Relaxed surfaces of HfTiC2 (R-3m)

Miller indices refer to the conventional cell with roughly a = 3.2 Å, c = 15.4 Å. A slab's termination, or an adsorbate's site, needn't be the most stable one. Unless it was free, the lattice is the bulk crystal's, which may come from another functional.

A (10-14) slab (14 C, 7 Hf and 7 Ti atoms), relaxed in r2SCAN:
28
Lattice="3.1819 0 0 0 6.3434 0 0 0 28.549" pbc="T T F"
C 0 3.206 7.509
Hf 1.591 1.55 7.565
C 0 6.262 7.552
Ti 1.591 4.752 7.673
C 1.591 4.79 9.748
C 1.591 1.515 9.783
Hf 0 3.141 9.801
Ti 0 6.335 9.804
C 0 0.041 11.982
Ti 1.591 1.576 12.035
Hf 1.591 4.747 12.038
C 0 3.112 12.058
C 1.591 1.635 14.233
Hf 0 0 14.274
Ti 0 3.172 14.274
C 1.591 4.709 14.316
Hf 1.591 1.597 16.511
C 0 3.231 16.491
Ti 1.591 4.768 16.514
C 0 6.302 16.567
Ti 0 0.008 18.745
Hf 0 3.203 18.748
C 1.591 1.553 18.801
C 1.591 4.828 18.766
Ti 1.591 1.592 20.876
C 0 0.082 20.997
C 0 3.138 21.04
Hf 1.591 4.793 20.984
